Relaxed structures from a DFT study of self-trapped holes (a peroxide at charge +2) in amorphous In-Ga-Zn oxide (In:Ga:Zn = 5:1:3)

They can include metastable forms and reference structures, such as a clean host or a free molecule. Learned potentials proposed many of the starting structures, and made any amorphous part.

A periodic cell (Ga8In40O96Zn24), relaxed in r2SCAN:
168
Lattice="12.8931 0 0 0 12.8931 0 0 0 12.8931" pbc="T T T"
O 7.243 10.841 0.104
O 7.64 3.088 0.156
O 4.151 10.026 0.181
Zn 9.263 1.941 0.269
O 5.816 7.865 0.38
O 12.025 8.445 0.445
O 12.457 0.323 0.706
In 1.371 4.736 0.688
O 3.241 5.898 0.916
O 8.948 8.444 0.949
In 6.268 1.605 0.985
O 4.321 2.646 1.029
O 12.559 3.071 1.049
In 3.795 7.917 1.189
O 8.288 0.568 1.299
Zn 0.583 7.735 1.389
Zn 0.894 11.939 1.527
O 9.628 5.595 1.563
O 12.678 5.876 1.638
O 6.179 5.31 1.721
Zn 7.095 8.766 1.706
In 10.838 9.766 1.664
Zn 4.508 11.229 1.707
In 8.026 4.222 1.927
O 9.771 2.89 1.962
O 5.589 12.803 2.006
In 4.261 4.51 2.128
In 7.568 11.623 2.064
Ga 12.483 1.522 2.238
Zn 2.852 1.926 2.159
In 11.263 4.354 2.309
Ga 9.389 7.217 2.286
O 2.268 3.788 2.371
O 2.026 8.085 2.542
O 6.019 10.167 2.544
O 2.704 11.199 2.525
O 1.352 0.787 2.623
O 12.598 10.696 2.563
O 9.286 10.607 2.804
O 7.017 2.508 2.958
O 11.088 0.529 3.116
O 4.69 7.822 3.126
In 9.108 1.285 3.196
O 7.857 7.691 3.241
O 10.721 8.072 3.239
O 12.395 2.961 3.651
In 6.229 6.44 3.655
In 1.479 9.826 3.69
O 3.911 1.49 3.784
Zn 1.133 4.064 3.863
Zn 5.684 0.459 4.031
O 7.8 4.989 3.975
In 2.736 12.604 4.119
O 7.668 12.771 4.063
O 4.45 5.27 4.155
O 10.78 5.337 4.222
In 2.928 7.006 4.245
Zn 9.363 9.28 4.33
In 11.791 11.849 4.267
In 5.154 9.63 4.397
In 12.187 6.882 4.495
O 1.146 5.849 4.574
O 0.228 8.684 4.825
O 1.002 11.575 4.922
O 4.646 11.677 4.915
In 7.184 3.167 4.973
O 3.148 9.121 4.951
O 9.231 2.34 5.077
Zn 8.957 6.039 5.088
O 7.23 9.875 5.17
O 10.661 10.433 5.313
Zn 12.856 2.292 5.533
Zn 10.444 3.913 5.502
O 1.68 3.203 5.56
In 3.648 2.333 5.71
O 5.958 7.498 5.66
O 12.056 0.527 5.846
O 5.816 1.737 5.804
In 7.968 11.69 5.78
O 8.951 7.804 5.935
O 2.837 0.437 6.141
O 3.088 6.667 6.38
Ga 7.298 8.522 6.432
O 6.671 4.524 6.457
In 5.002 5.798 6.527
In 12.068 9.339 6.502
Zn 1.972 4.959 6.556
O 11.797 7.132 6.609
In 10.225 1.235 6.792
O 11.541 3.026 6.845
O 9.464 5.087 6.777
Zn 2.84 8.612 6.829
In 0.926 12.585 6.867
O 3.846 3.955 6.978
In 4.22 11.87 7.095
O 6.473 12.032 7.243
O 9.349 12.194 7.204
In 9.936 7.087 7.739
O 1.109 8.754 7.697
O 4.234 9.77 7.65
O 12.509 11.115 7.652
In 6.486 1.294 7.83
O 8.504 2.098 7.769
In 7.968 4.298 8.082
O 7.349 9.187 8.133
O 1.076 1.366 8.198
Zn 11.904 4.297 8.21
O 0.876 5.152 8.181
O 10.804 9.015 8.311
O 2.29 11.768 8.322
O 4.576 0.609 8.51
In 0.062 7.082 8.454
O 5.171 5.711 8.635
In 10.658 11.158 8.641
Ga 4.597 3.946 8.688
O 10.934 0.78 8.853
O 6.226 3.156 9.025
O 8.35 6.331 8.997
In 7.34 11.189 9.015
Zn 2.759 0.98 9.094
O 11.196 5.885 9.061
In 1.011 10.292 9.177
Ga 12.565 1.527 9.291
Ga 4.374 9.669 9.454
Zn 7.2 7.814 9.561
O 7.221 0.402 9.685
O 3.246 3.251 9.701
In 9.088 1.358 9.815
O 12.519 3.298 9.89
O 8.736 3.54 10.056
O 9.157 11.424 10.058
In 1.521 4.448 10.16
O 2.602 6.328 10.204
O 5.53 10.989 10.223
Zn 4.516 6.359 10.325
O 5.24 8.209 10.271
O 0.3 8.264 10.268
O 2.751 9.815 10.365
O 12.133 10.894 10.39
Zn 5.281 0.261 10.464
In 9.704 5.402 10.614
O 3.287 0.751 11.034
O 0.024 0.89 11.013
In 6.887 3.642 11.149
O 7.827 8.95 11.052
Ga 1.518 7.287 11.29
In 11.52 9.056 11.355
O 5.107 4.765 11.524
O 10.419 7.277 11.465
Zn 1.665 0.186 11.729
O 10.263 1.302 11.659
O 5.74 1.779 11.705
O 7.799 5.787 11.749
In 3.839 2.781 11.769
Zn 8.73 10.619 11.815
O 0.536 5.825 11.86
In 5.961 9.562 11.932
In 11.545 12.384 11.937
In 12.031 2.766 11.95
O 1.816 3.376 12.03
O 10.844 4.467 12.104
Zn 8.595 7.54 12.189
Ga 2.545 10.063 12.177
O 10.527 10.662 12.591
O 1.404 11.396 12.571
Zn 11.605 6.204 12.723
O 2.065 8.323 12.705
Zn 6.116 6 12.759

A periodic cell (Ga8In40O96Zn24, charge +2), relaxed in r2SCAN:
168
Lattice="12.8931 0 0 0 12.8931 0 0 0 12.8931" pbc="T T T"
O 7.617 3.114 0.142
Zn 9.247 1.984 0.247
O 4.171 10.021 0.201
O 7.318 10.723 0.214
O 5.837 7.873 0.406
O 12.088 8.428 0.48
O 12.661 0.378 0.625
In 1.36 4.699 0.698
O 3.209 5.912 0.943
In 6.235 1.652 0.975
O 4.294 2.662 1.031
O 12.545 3.095 1.037
O 9.036 8.523 0.998
In 3.807 7.918 1.204
O 8.265 0.595 1.279
Zn 0.644 7.662 1.395
O 9.616 5.609 1.542
Zn 0.975 11.924 1.528
O 12.666 5.864 1.635
O 6.163 5.334 1.72
Zn 7.101 8.85 1.651
In 10.927 9.7 1.697
Zn 4.476 11.222 1.725
O 9.74 2.928 1.947
In 8.003 4.242 1.914
O 5.519 12.836 1.967
In 4.25 4.521 2.127
In 7.434 11.736 2.061
Ga 12.545 1.569 2.197
Zn 2.856 1.934 2.199
In 11.248 4.363 2.318
Ga 9.377 7.207 2.279
O 2.257 3.791 2.398
O 2.017 8.101 2.591
O 6.023 10.204 2.597
O 12.599 10.738 2.564
O 2.689 11.182 2.552
O 1.36 0.788 2.685
O 9.39 10.732 2.885
O 11.1 0.587 2.965
O 6.993 2.525 2.952
O 4.684 7.847 3.145
In 9.106 1.316 3.167
O 7.829 7.742 3.204
O 10.614 8.115 3.317
In 6.216 6.456 3.645
O 12.401 2.992 3.658
In 1.46 9.806 3.737
O 3.922 1.481 3.806
Zn 1.117 4.132 3.88
Zn 5.676 0.511 4.036
O 7.779 5.01 3.956
O 7.612 12.801 4.012
In 2.763 12.588 4.138
O 4.45 5.28 4.159
O 10.752 5.35 4.233
In 11.895 12.005 4.161
In 2.942 6.982 4.26
O 9.871 10.934 4.302
Zn 9.035 8.959 4.382
In 5.135 9.605 4.427
O 1.102 5.934 4.549
In 12.132 6.907 4.537
O 12.808 8.879 4.772
O 1.006 11.566 4.926
O 4.66 11.645 4.944
In 7.178 3.166 4.967
O 3.096 9.094 4.997
O 9.234 2.333 5.06
Zn 8.889 5.907 5.21
O 7.261 9.813 5.205
Zn 0.005 2.301 5.531
O 1.708 3.229 5.55
Zn 10.503 3.875 5.476
In 3.651 2.316 5.735
O 5.913 7.516 5.673
In 7.977 11.69 5.705
O 12.082 0.516 5.789
O 5.826 1.746 5.828
O 8.874 7.711 6.004
O 2.855 0.412 6.154
O 6.768 4.581 6.44
O 3.095 6.624 6.399
In 5.028 5.77 6.535
Ga 7.23 8.495 6.534
Zn 2.024 4.913 6.606
O 11.895 7.075 6.682
In 12.264 9.226 6.69
In 10.231 1.205 6.766
O 11.563 2.973 6.842
O 9.56 5.022 6.84
Zn 2.923 8.554 6.885
In 0.947 12.569 6.868
O 3.889 3.934 6.988
O 9.564 12.061 6.957
In 4.252 11.846 7.108
O 6.552 12.013 7.242
O 12.532 11.089 7.63
O 4.28 9.752 7.669
O 8.523 2.031 7.778
In 9.992 7.054 7.769
O 1.183 8.697 7.776
In 6.491 1.264 7.851
In 8.006 4.255 8.1
O 1.083 1.336 8.188
Zn 11.869 4.275 8.205
O 0.892 5.051 8.188
O 10.719 9.078 8.153
O 7.303 9.151 8.214
O 2.298 11.742 8.339
O 4.583 0.553 8.537
O 5.189 5.696 8.642
In 0.183 6.971 8.554
In 10.675 11.191 8.645
Ga 4.607 3.933 8.712
O 10.925 0.717 8.828
O 6.242 3.137 9.009
O 8.391 6.307 9.007
Zn 2.731 0.843 9.142
O 11.242 5.882 9.107
In 7.333 11.154 9.052
In 1.048 10.291 9.246
Ga 12.553 1.505 9.258
Ga 4.408 9.632 9.475
Zn 7.224 7.751 9.633
O 7.222 0.375 9.708
O 3.263 3.245 9.726
In 9.095 1.33 9.837
O 12.492 3.269 9.873
O 8.734 3.52 10.074
O 9.167 11.42 10.062
In 1.518 4.393 10.172
O 2.565 6.321 10.152
Zn 4.49 6.339 10.319
O 5.256 8.173 10.306
O 0.317 8.254 10.3
O 5.538 10.968 10.265
O 2.785 9.773 10.38
O 12.127 10.862 10.383
Zn 5.268 0.242 10.487
In 9.699 5.401 10.639
O 0.002 0.865 10.967
O 3.238 0.715 11.079
In 6.863 3.628 11.131
O 7.849 8.964 11.081
Ga 1.546 7.265 11.32
In 11.567 9.053 11.416
O 5.11 4.775 11.526
O 10.448 7.287 11.493
O 10.269 1.281 11.681
O 5.723 1.771 11.702
In 3.813 2.743 11.771
O 7.816 5.854 11.754
Zn 8.777 10.604 11.84
Zn 1.6 0.262 11.88
In 12.032 2.75 11.93
O 0.557 5.8 11.868
In 5.97 9.549 11.942
O 1.781 3.325 12.039
In 11.581 12.38 11.957
O 10.839 4.448 12.107
Zn 8.644 7.578 12.233
Ga 2.569 10.053 12.186
O 1.4 11.356 12.56
Zn 6.127 6.011 12.747
Zn 11.624 6.17 12.717
O 2.096 8.306 12.725
O 10.569 10.676 12.655

A periodic cell (Ga8In40O96Zn24, charge +2), relaxed in HSE06:
168
Lattice="12.8931 0 0 0 12.8931 0 0 0 12.8931" pbc="T T T"
O 7.603 3.12 0.155
O 4.18 10.021 0.201
O 7.321 10.707 0.23
Zn 9.227 1.98 0.257
O 5.832 7.877 0.411
O 12.125 8.487 0.5
O 12.602 0.345 0.651
In 1.363 4.686 0.691
In 6.23 1.666 0.992
O 4.306 2.675 1.035
O 12.526 3.083 1.009
O 3.195 5.927 0.951
O 9.056 8.52 1.01
In 3.809 7.921 1.208
O 8.252 0.6 1.296
Zn 0.649 7.64 1.397
Zn 0.957 11.923 1.538
O 9.608 5.595 1.576
O 12.655 5.845 1.59
O 6.166 5.331 1.725
Zn 7.106 8.86 1.651
In 10.928 9.71 1.701
Zn 4.471 11.227 1.727
In 8 4.238 1.933
O 9.737 2.929 1.956
O 5.521 12.846 1.966
In 4.245 4.54 2.105
In 7.425 11.747 2.06
Ga 12.532 1.565 2.185
Zn 2.861 1.947 2.214
In 11.248 4.358 2.322
Ga 9.384 7.206 2.282
O 2.262 3.8 2.387
O 2.022 8.12 2.588
O 6.027 10.22 2.607
O 12.587 10.741 2.59
O 2.692 11.182 2.581
O 1.353 0.789 2.667
O 9.412 10.76 2.876
O 11.094 0.611 3.003
O 7.005 2.528 2.964
O 4.688 7.865 3.144
In 9.099 1.321 3.174
O 7.831 7.737 3.2
O 10.617 8.112 3.321
O 12.417 3.006 3.632
In 6.208 6.464 3.633
In 1.453 9.805 3.746
O 3.904 1.466 3.824
Zn 1.136 4.144 3.883
O 7.752 5.012 3.967
O 7.617 12.793 4.017
Zn 5.667 0.493 4.053
O 4.438 5.306 4.126
In 2.743 12.589 4.144
O 10.758 5.353 4.239
In 11.889 12.016 4.162
In 2.94 6.991 4.251
O 9.87 10.921 4.268
Zn 9.037 8.957 4.382
In 5.124 9.618 4.415
O 1.093 5.965 4.493
In 12.128 6.909 4.554
O 12.811 8.874 4.788
O 0.994 11.57 4.927
In 7.176 3.16 4.973
O 3.097 9.088 4.997
O 4.644 11.64 4.956
O 9.222 2.328 5.065
Zn 8.885 5.925 5.189
O 7.248 9.819 5.209
Zn 12.878 2.314 5.507
Zn 10.472 3.883 5.492
O 1.705 3.236 5.555
In 3.638 2.299 5.742
O 5.926 7.493 5.674
In 7.985 11.686 5.704
O 12.083 0.517 5.795
O 5.82 1.744 5.829
O 8.872 7.72 6.003
O 2.841 0.405 6.156
O 6.741 4.546 6.448
O 3.1 6.609 6.38
In 5.028 5.762 6.524
Ga 7.225 8.496 6.525
Zn 2.047 4.895 6.644
O 11.897 7.067 6.688
In 12.274 9.216 6.697
In 10.236 1.208 6.774
O 11.554 2.983 6.838
O 9.52 5.034 6.83
Zn 2.921 8.543 6.885
O 9.568 12.071 6.947
In 0.932 12.559 6.868
O 3.894 3.917 6.982
In 4.248 11.839 7.1
O 6.567 12.019 7.234
O 12.523 11.077 7.634
O 4.263 9.762 7.685
In 6.496 1.261 7.842
O 8.524 2.037 7.774
In 9.989 7.043 7.752
O 1.174 8.684 7.788
In 7.989 4.261 8.096
O 10.71 9.071 8.114
O 1.071 1.298 8.207
Zn 11.902 4.259 8.226
O 0.902 5.068 8.219
O 7.291 9.161 8.2
O 2.284 11.727 8.323
O 4.595 0.529 8.521
O 5.187 5.689 8.62
In 0.159 6.969 8.567
In 10.664 11.163 8.633
Ga 4.618 3.929 8.703
O 10.915 0.737 8.836
O 6.242 3.125 9.006
O 8.394 6.315 8.998
In 7.324 11.161 9.038
Zn 2.736 0.794 9.127
O 11.227 5.875 9.092
In 1.046 10.283 9.239
Ga 12.552 1.489 9.279
Ga 4.408 9.642 9.487
Zn 7.237 7.778 9.627
O 7.241 0.382 9.695
O 3.283 3.272 9.737
In 9.09 1.361 9.82
O 12.524 3.255 9.887
O 9.155 11.374 10.03
O 8.71 3.534 10.067
In 1.543 4.398 10.192
O 2.585 6.315 10.169
Zn 4.507 6.337 10.304
O 0.324 8.238 10.304
O 5.253 8.186 10.31
O 5.555 10.964 10.269
O 2.781 9.804 10.383
O 12.136 10.848 10.384
Zn 5.282 0.248 10.481
In 9.679 5.42 10.626
O 12.878 0.86 10.993
O 3.244 0.724 11.061
In 6.86 3.614 11.138
O 7.845 8.955 11.097
Ga 1.564 7.262 11.318
In 11.602 9.057 11.444
O 5.147 4.785 11.521
O 10.486 7.294 11.497
O 10.247 1.286 11.673
O 5.725 1.773 11.712
Zn 1.608 0.242 11.846
In 3.826 2.739 11.766
O 7.847 5.872 11.759
Zn 8.774 10.595 11.834
In 11.991 2.749 11.918
O 0.581 5.79 11.856
In 5.976 9.542 11.947
O 1.826 3.339 12.047
In 11.562 12.382 11.965
O 10.822 4.446 12.06
Zn 8.681 7.589 12.237
Ga 2.579 10.053 12.192
O 10.568 10.676 12.644
O 1.441 11.373 12.587
Zn 11.643 6.132 12.676
O 2.114 8.306 12.715
Zn 6.165 6.015 12.753

A periodic cell (Ga8In40O96Zn24), relaxed in HSE06:
168
Lattice="12.8931 0 0 0 12.8931 0 0 0 12.8931" pbc="T T T"
O 7.248 10.825 0.111
O 7.627 3.091 0.17
O 4.158 10.02 0.18
Zn 9.244 1.935 0.281
O 5.813 7.866 0.389
O 12.057 8.508 0.469
O 12.439 0.299 0.704
In 1.376 4.728 0.678
O 3.228 5.911 0.926
In 6.262 1.618 0.998
O 4.329 2.658 1.031
O 12.527 3.057 1.018
O 8.964 8.435 0.957
In 3.797 7.918 1.195
O 8.279 0.567 1.318
Zn 0.589 7.712 1.389
Zn 0.887 11.928 1.537
O 9.623 5.574 1.591
O 12.669 5.855 1.594
O 6.18 5.3 1.727
Zn 7.105 8.765 1.718
In 10.84 9.78 1.67
Zn 4.51 11.232 1.702
O 9.763 2.887 1.975
In 8.021 4.212 1.951
O 5.588 12.814 1.999
In 4.255 4.523 2.108
In 7.568 11.625 2.061
Ga 12.482 1.515 2.22
Zn 2.858 1.934 2.174
In 11.262 4.345 2.316
Ga 9.399 7.21 2.283
O 2.267 3.792 2.354
O 2.032 8.095 2.543
O 6.027 10.181 2.547
O 1.35 0.781 2.607
O 12.596 10.7 2.586
O 2.717 11.192 2.558
O 9.276 10.588 2.796
O 7.018 2.503 2.972
O 11.092 0.534 3.129
O 4.697 7.838 3.127
In 9.11 1.28 3.203
O 7.858 7.658 3.231
O 10.732 8.058 3.237
O 12.413 2.967 3.624
In 6.219 6.438 3.648
In 1.479 9.822 3.699
O 3.891 1.48 3.804
Zn 1.153 4.072 3.863
Zn 5.681 0.462 4.027
O 7.776 4.978 3.988
O 4.434 5.289 4.121
In 2.73 12.601 4.129
O 7.673 12.764 4.063
O 10.79 5.337 4.224
In 2.935 7.011 4.24
Zn 9.421 9.28 4.333
In 11.81 11.865 4.275
In 5.14 9.653 4.379
O 1.149 5.867 4.542
In 12.192 6.878 4.513
O 0.239 8.676 4.831
O 1.007 11.577 4.93
O 4.636 11.681 4.927
In 7.183 3.154 4.981
O 3.156 9.116 4.952
O 9.224 2.33 5.079
Zn 8.945 6.059 5.064
O 7.177 9.889 5.19
O 10.713 10.432 5.298
Zn 12.84 2.312 5.517
Zn 10.411 3.924 5.515
O 1.682 3.21 5.563
In 3.637 2.317 5.726
O 5.988 7.448 5.665
O 5.811 1.733 5.812
In 7.937 11.695 5.781
O 12.064 0.536 5.853
O 8.953 7.827 5.921
O 2.83 0.429 6.151
O 3.103 6.658 6.365
Ga 7.293 8.522 6.419
O 6.65 4.484 6.468
In 5.008 5.786 6.525
In 12.087 9.337 6.498
Zn 1.988 4.955 6.574
O 11.805 7.127 6.609
In 10.226 1.237 6.793
O 11.529 3.04 6.839
O 9.425 5.107 6.762
Zn 2.841 8.604 6.831
In 0.915 12.58 6.871
O 3.85 3.942 6.975
In 4.222 11.87 7.091
O 9.369 12.19 7.153
O 6.477 12.044 7.252
In 9.935 7.081 7.711
O 1.104 8.75 7.71
O 4.213 9.791 7.67
O 12.502 11.112 7.662
In 6.485 1.3 7.836
O 8.499 2.103 7.762
In 7.954 4.305 8.077
O 7.335 9.194 8.117
O 1.064 1.337 8.214
Zn 11.931 4.294 8.22
O 0.883 5.174 8.199
O 10.8 9.007 8.262
O 2.274 11.766 8.325
O 4.582 0.59 8.512
In 0.042 7.088 8.462
O 5.174 5.704 8.622
In 10.638 11.123 8.615
Ga 4.604 3.943 8.684
O 10.914 0.815 8.854
O 6.225 3.149 9.029
O 11.181 5.888 9.041
O 8.356 6.34 8.983
In 7.32 11.19 9.011
Zn 2.745 0.886 9.099
In 1.001 10.29 9.177
Ga 12.558 1.524 9.298
Ga 4.368 9.68 9.47
Zn 7.207 7.836 9.551
O 7.242 0.408 9.679
O 3.263 3.288 9.719
In 9.081 1.399 9.799
O 12.545 3.295 9.896
O 8.714 3.558 10.046
O 9.141 11.366 10.017
In 1.541 4.454 10.171
O 2.611 6.329 10.212
O 5.539 10.986 10.233
Zn 4.522 6.358 10.312
O 5.232 8.221 10.276
O 0.297 8.255 10.271
O 2.74 9.836 10.368
O 12.128 10.881 10.394
Zn 5.289 0.274 10.466
In 9.689 5.427 10.591
O 3.272 0.762 11.038
O 12.892 0.892 11.022
O 7.819 8.934 11.065
In 6.888 3.646 11.161
Ga 1.528 7.29 11.287
In 11.552 9.064 11.394
O 5.134 4.776 11.527
O 10.453 7.284 11.472
O 10.24 1.304 11.654
O 5.739 1.786 11.713
O 7.82 5.795 11.744
Zn 1.647 0.211 11.755
In 3.849 2.783 11.761
O 0.556 5.82 11.849
Zn 8.729 10.604 11.804
In 11.989 2.768 11.932
In 5.966 9.551 11.941
In 11.528 12.388 11.934
O 1.848 3.39 12.036
O 10.825 4.465 12.05
Zn 8.624 7.544 12.191
Ga 2.552 10.064 12.182
O 10.522 10.672 12.589
O 1.444 11.413 12.593
Zn 11.622 6.162 12.686
O 2.077 8.323 12.697
Zn 6.147 6.003 12.77

A periodic cell (Ga8In40O96Zn24, charge +1, net moment 1 μB), relaxed in r2SCAN:
168
Lattice="12.8931 0 0 0 12.8931 0 0 0 12.8931" pbc="T T T"
O 7.231 10.869 0.078
O 7.647 3.103 0.151
O 4.135 10.011 0.193
Zn 9.268 1.956 0.258
O 5.81 7.863 0.382
O 12.02 8.497 0.484
O 12.459 0.351 0.714
In 1.365 4.734 0.69
O 3.235 5.901 0.916
O 8.921 8.46 0.942
In 6.273 1.615 0.97
O 4.322 2.653 1.042
O 12.564 3.091 1.047
In 3.784 7.918 1.191
O 8.292 0.579 1.289
Zn 0.576 7.736 1.391
Zn 0.91 11.969 1.527
O 9.626 5.608 1.553
O 12.662 5.889 1.621
O 6.179 5.321 1.721
Zn 7.071 8.764 1.703
In 10.827 9.798 1.69
Zn 4.504 11.233 1.7
In 8.024 4.23 1.925
O 9.77 2.904 1.956
In 7.556 11.636 2.039
O 5.582 12.809 1.981
In 4.261 4.516 2.131
Ga 12.49 1.551 2.242
Zn 2.845 1.936 2.17
In 11.259 4.367 2.312
Ga 9.382 7.231 2.268
O 2.264 3.799 2.379
O 6.018 10.175 2.547
O 2.708 11.209 2.532
O 1.348 0.798 2.646
O 2.014 8.095 2.553
O 12.591 10.742 2.575
O 9.264 10.619 2.828
O 7.012 2.512 2.958
O 11.09 0.562 3.124
O 4.687 7.827 3.127
In 9.104 1.297 3.185
O 7.856 7.712 3.248
O 10.671 8.109 3.263
O 12.4 2.99 3.659
In 6.228 6.445 3.655
In 1.48 9.831 3.693
O 3.922 1.495 3.782
Zn 1.129 4.11 3.868
Zn 5.688 0.51 3.984
O 7.796 4.997 3.972
O 7.639 12.795 4.028
In 2.763 12.603 4.131
O 4.452 5.273 4.159
O 10.768 5.353 4.218
In 2.933 6.998 4.246
Zn 9.18 9.24 4.284
In 11.874 11.923 4.259
In 5.138 9.623 4.395
In 12.156 6.91 4.494
O 1.12 5.903 4.553
O 0.089 8.783 4.778
O 1.034 11.57 4.933
O 4.669 11.663 4.949
In 7.191 3.171 4.973
O 3.123 9.108 4.961
O 9.239 2.344 5.071
Zn 8.953 6.024 5.103
O 7.248 9.859 5.17
O 10.655 10.474 5.314
Zn 0.008 2.313 5.537
Zn 10.471 3.909 5.485
O 1.709 3.238 5.553
In 3.67 2.341 5.707
O 5.945 7.509 5.657
In 7.85 11.733 5.748
O 12.123 0.541 5.84
O 5.833 1.737 5.813
O 8.934 7.794 5.945
O 2.85 0.453 6.141
O 3.09 6.652 6.384
O 6.693 4.532 6.462
In 5.014 5.799 6.53
Ga 7.283 8.514 6.456
Zn 1.999 4.95 6.586
O 11.812 7.122 6.621
In 12.109 9.312 6.57
In 10.26 1.226 6.749
O 11.555 3.013 6.837
O 9.486 5.065 6.782
Zn 2.864 8.597 6.848
O 9.572 12.04 6.868
In 0.963 12.575 6.886
O 3.869 3.952 6.987
In 4.194 11.853 7.119
O 6.501 12.024 7.292
In 9.942 7.077 7.74
O 1.114 8.716 7.699
O 4.271 9.735 7.658
O 12.516 11.108 7.652
O 8.524 1.991 7.768
In 6.471 1.289 7.852
In 7.99 4.279 8.08
O 1.093 1.346 8.224
Zn 11.891 4.275 8.218
O 0.877 5.114 8.191
O 7.329 9.164 8.155
O 10.78 9.027 8.288
O 2.301 11.67 8.265
O 4.561 0.602 8.509
In 0.08 7.04 8.474
O 5.179 5.722 8.642
Ga 4.617 3.961 8.695
In 10.684 11.158 8.66
O 10.93 0.715 8.818
O 6.24 3.154 9.018
O 8.36 6.319 8.995
Zn 2.81 1.188 9.104
O 11.2 5.875 9.066
In 7.288 11.131 9.073
In 1.015 10.263 9.185
Ga 12.554 1.491 9.288
Ga 4.358 9.639 9.465
Zn 7.189 7.779 9.576
O 7.192 0.379 9.708
O 3.252 3.24 9.688
In 9.082 1.311 9.823
O 12.504 3.264 9.887
O 8.743 3.52 10.034
O 9.147 11.464 10.009
In 1.507 4.435 10.172
O 2.59 6.317 10.198
O 5.488 10.975 10.245
Zn 4.503 6.355 10.334
O 5.238 8.194 10.292
O 0.29 8.251 10.27
O 2.739 9.787 10.38
O 12.134 10.875 10.4
Zn 5.263 0.258 10.483
In 9.702 5.394 10.614
O 3.301 0.778 11.035
O 0.024 0.865 11.008
O 7.825 8.98 11.031
In 6.897 3.643 11.143
Ga 1.512 7.277 11.294
In 11.53 9.049 11.391
O 5.104 4.758 11.517
O 10.427 7.267 11.486
Zn 1.686 0.171 11.689
O 10.264 1.285 11.652
O 5.745 1.795 11.706
O 7.789 5.805 11.726
In 3.85 2.8 11.793
Zn 8.729 10.639 11.802
O 0.526 5.811 11.853
In 5.952 9.559 11.942
In 12.029 2.745 11.953
O 1.823 3.376 12.028
In 11.562 12.376 11.96
O 10.828 4.439 12.098
Zn 8.594 7.559 12.174
Ga 2.528 10.053 12.19
O 10.508 10.676 12.595
O 1.4 11.404 12.571
Zn 11.594 6.167 12.723
O 2.041 8.314 12.714
Zn 6.115 5.999 12.755
